Relaxed structures: Pb(111) on SnO2(100) (rutile structure)

The metal film is strained to fit the substrate, and the learned potential PET-MAD placed it. DFT then relaxed the substrate's upper half and the film's two nearest planes, with the rest of the film rigid.

The strained film alone (44 Pb atoms), relaxed in r2SCAN+rVV10:
44
Lattice="-9.4919 0 0 0 -12.7898 0 0 0 31.5059" pbc="T T F"
Pb -3.21 -12.486 17.203
Pb -9.22 -11.325 17.193
Pb -5.732 -10.144 17.205
Pb -2.352 -9.002 17.227
Pb -8.413 -7.846 17.205
Pb -4.871 -6.68 17.167
Pb -1.431 -5.505 17.224
Pb -7.524 -4.312 17.214
Pb -4.102 -3.213 17.191
Pb -0.532 -1.986 17.18
Pb -6.624 -0.82 17.205
Pb -5.229 -12.133 19.909
Pb -1.787 -11.005 19.889
Pb -7.812 -9.831 19.864
Pb -4.376 -8.612 19.907
Pb -0.911 -7.503 19.908
Pb -6.974 -6.359 19.859
Pb -3.504 -5.178 19.875
Pb -0.055 -3.976 19.91
Pb -6.098 -2.854 19.884
Pb -2.649 -1.712 19.851
Pb -8.692 -0.506 19.877
Pb -7.289 -11.928 22.752
Pb -3.838 -10.765 22.752
Pb -0.386 -9.603 22.752
Pb -6.426 -8.44 22.752
Pb -2.975 -7.277 22.752
Pb -9.015 -6.115 22.752
Pb -5.563 -4.952 22.752
Pb -2.112 -3.789 22.752
Pb -8.152 -2.626 22.752
Pb -4.7 -1.464 22.752
Pb -1.249 -0.301 22.752
Pb -3.262 -12.703 25.613
Pb -9.303 -11.54 25.613
Pb -5.851 -10.378 25.613
Pb -2.399 -9.215 25.613
Pb -8.44 -8.052 25.613
Pb -4.988 -6.89 25.613
Pb -1.536 -5.727 25.613
Pb -7.577 -4.564 25.613
Pb -4.125 -3.402 25.613
Pb -0.674 -2.239 25.613
Pb -6.714 -1.076 25.613

The substrate's slab alone (64 O and 32 Sn atoms), relaxed in r2SCAN+rVV10:
96
Lattice="-9.4919 0 0 0 -12.7898 0 0 0 31.5059" pbc="T T F"
O -8.82 -11.191 5.5
O -4.074 -11.191 5.5
O -8.82 -7.993 5.5
O -4.074 -7.993 5.5
O -8.82 -4.796 5.5
O -4.074 -4.796 5.5
O -8.82 -1.598 5.5
O -4.074 -1.598 5.5
Sn -9.429 -9.592 6.531
Sn -4.683 -9.592 6.531
Sn -9.429 -6.394 6.531
Sn -4.683 -6.394 6.531
Sn -9.429 -3.197 6.531
Sn -4.683 -3.197 6.531
Sn -9.429 0 6.531
Sn -4.683 0 6.531
O -5.791 -11.191 7.392
O -1.045 -11.191 7.392
O -5.791 -7.993 7.392
O -1.045 -7.993 7.392
O -5.791 -4.796 7.392
O -1.045 -4.796 7.392
O -5.791 -1.599 7.392
O -1.045 -1.599 7.392
O -8.089 -9.592 8.046
O -3.343 -9.592 8.046
O -8.089 -6.395 8.046
O -3.343 -6.395 8.046
O -8.089 -3.197 8.046
O -3.343 -3.197 8.046
O -8.089 0 8.046
O -3.343 0 8.046
Sn -7.12 -11.191 8.936
Sn -2.374 -11.191 8.936
Sn -7.12 -7.994 8.936
Sn -2.374 -7.994 8.936
Sn -7.12 -4.796 8.936
Sn -2.374 -4.796 8.936
Sn -7.12 -1.599 8.936
Sn -2.374 -1.599 8.936
O -6.197 -9.592 9.857
O -1.451 -9.592 9.857
O -6.197 -6.395 9.857
O -1.451 -6.395 9.857
O -6.197 -3.197 9.857
O -1.451 -3.197 9.857
O -6.197 0 9.857
O -1.451 0 9.857
O -8.57 -11.191 10.386
O -3.824 -11.191 10.386
O -8.57 -7.994 10.386
O -3.824 -7.994 10.386
O -8.57 -4.796 10.386
O -3.824 -4.796 10.386
O -8.57 -1.599 10.386
O -3.824 -1.599 10.386
Sn -4.747 -9.592 11.308
Sn -0.001 -9.592 11.308
Sn -4.747 -6.395 11.308
Sn -0.001 -6.395 11.308
Sn -4.747 -3.197 11.308
Sn -0.001 -3.197 11.308
Sn -4.747 0 11.308
Sn -0.001 0 11.308
O -5.716 -11.191 12.197
O -0.97 -11.191 12.197
O -5.716 -7.994 12.197
O -0.97 -7.994 12.197
O -5.716 -4.796 12.197
O -0.97 -4.796 12.197
O -5.716 -1.599 12.197
O -0.97 -1.599 12.197
O -8.164 -9.592 12.85
O -3.418 -9.592 12.85
O -8.164 -6.395 12.85
O -3.418 -6.395 12.85
O -8.164 -3.197 12.85
O -3.418 -3.197 12.85
O -8.164 0 12.85
O -3.418 0 12.85
Sn -7.056 -11.191 13.711
Sn -2.31 -11.191 13.711
Sn -7.056 -7.994 13.711
Sn -2.31 -7.994 13.711
Sn -7.056 -4.796 13.711
Sn -2.31 -4.796 13.711
Sn -7.056 -1.599 13.711
Sn -2.31 -1.599 13.711
O -6.449 -9.592 14.743
O -1.703 -9.592 14.743
O -6.449 -6.395 14.743
O -1.703 -6.395 14.743
O -6.449 -3.198 14.743
O -1.703 -3.198 14.743
O -6.449 0 14.743
O -1.703 0 14.743

The strained film alone (44 Pb atoms), relaxed in r2SCAN+rVV10:
44
Lattice="-9.4919 0 0 0 -12.7898 0 0 0 31.5059" pbc="T T F"
Pb -3.141 -12.409 17.045
Pb -9.182 -11.246 17.044
Pb -5.73 -10.083 17.045
Pb -2.278 -8.92 17.044
Pb -8.319 -7.758 17.044
Pb -4.867 -6.595 17.045
Pb -1.416 -5.432 17.045
Pb -7.456 -4.269 17.044
Pb -4.004 -3.107 17.044
Pb -0.553 -1.944 17.045
Pb -6.593 -0.781 17.044
Pb -5.183 -12.045 19.72
Pb -1.731 -10.882 19.72
Pb -7.772 -9.72 19.72
Pb -4.32 -8.557 19.72
Pb -0.868 -7.394 19.72
Pb -6.909 -6.231 19.72
Pb -3.457 -5.069 19.72
Pb -0.005 -3.906 19.72
Pb -6.046 -2.743 19.72
Pb -2.594 -1.581 19.72
Pb -8.634 -0.418 19.72
Pb -7.228 -11.765 22.607
Pb -3.777 -10.603 22.607
Pb -0.325 -9.44 22.607
Pb -6.365 -8.277 22.607
Pb -2.914 -7.115 22.607
Pb -8.954 -5.952 22.607
Pb -5.503 -4.789 22.607
Pb -2.051 -3.627 22.607
Pb -8.091 -2.464 22.607
Pb -4.64 -1.301 22.607
Pb -1.188 -0.138 22.607
Pb -3.202 -12.541 25.467
Pb -9.242 -11.378 25.467
Pb -5.79 -10.215 25.467
Pb -2.339 -9.053 25.467
Pb -8.379 -7.89 25.467
Pb -4.927 -6.727 25.467
Pb -1.476 -5.564 25.467
Pb -7.516 -4.402 25.467
Pb -4.064 -3.239 25.467
Pb -0.613 -2.076 25.467
Pb -6.653 -0.914 25.467
